Relaxed crystal structures

Lu2Pt2O7 (Fd-3m), relaxed in r2SCAN:
{"group": "Fd-3m", "origin": 2, "cell": {"a": 10.082}, "sites": [["Lu", "16c", 0, 0, 0], ["Pt", "16d", 0.5, 0.5, 0.5], ["O", "8a", 0.125, 0.125, 0.125], ["O", "48f", 0.4074, 0.125, 0.125]]}

Ni2Sc2O7 (Fd-3m), relaxed in r2SCAN:
{"group": "Fd-3m", "origin": 2, "cell": {"a": 9.449}, "sites": [["Sc", "16c", 0, 0, 0], ["Ni", "16d", 0.5, 0.5, 0.5], ["O", "8a", 0.125, 0.125, 0.125], ["O", "48f", 0.415, 0.125, 0.125]]}

Lu2Rh2O7 (Fd-3m), relaxed in r2SCAN:
{"group": "Fd-3m", "origin": 2, "cell": {"a": 10.015}, "sites": [["Lu", "16c", 0, 0, 0], ["Rh", "16d", 0.5, 0.5, 0.5], ["O", "8a", 0.125, 0.125, 0.125], ["O", "48f", 0.4119, 0.125, 0.125]]}

Lu2Os2O7 (Fd-3m), relaxed in r2SCAN:
{"group": "Fd-3m", "origin": 2, "cell": {"a": 10.091}, "sites": [["Lu", "16c", 0, 0, 0], ["Os", "16d", 0.5, 0.5, 0.5], ["O", "8a", 0.125, 0.125, 0.125], ["O", "48f", 0.4093, 0.125, 0.125]]}

Rh2Th2O7 (Fd-3m), relaxed in r2SCAN+U:
{"group": "Fd-3m", "origin": 2, "cell": {"a": 10.455}, "sites": [["Th", "16c", 0, 0, 0], ["Rh", "16d", 0.5, 0.5, 0.5], ["O", "8a", 0.125, 0.125, 0.125], ["O", "48f", 0.4053, 0.125, 0.125]]}

Ca2Sb2O7 (Fd-3m), relaxed in r2SCAN+U:
{"group": "Fd-3m", "origin": 2, "cell": {"a": 10.344}, "sites": [["Ca", "16c", 0, 0, 0], ["Sb", "16d", 0.5, 0.5, 0.5], ["O", "8a", 0.125, 0.125, 0.125], ["O", "48f", 0.4271, 0.125, 0.125]]}

Ca2Os2O7 (Fd-3m), relaxed in r2SCAN+U:
{"group": "Fd-3m", "origin": 2, "cell": {"a": 10.257}, "sites": [["Ca", "16c", 0, 0, 0], ["Os", "16d", 0.5, 0.5, 0.5], ["O", "8a", 0.125, 0.125, 0.125], ["O", "48f", 0.43, 0.125, 0.125]]}

Ca2Ru2O7 (Fd-3m), relaxed in r2SCAN+U:
{"group": "Fd-3m", "origin": 2, "cell": {"a": 10.205}, "sites": [["Ca", "16c", 0, 0, 0], ["Ru", "16d", 0.5, 0.5, 0.5], ["O", "8a", 0.125, 0.125, 0.125], ["O", "48f", 0.4301, 0.125, 0.125]]}
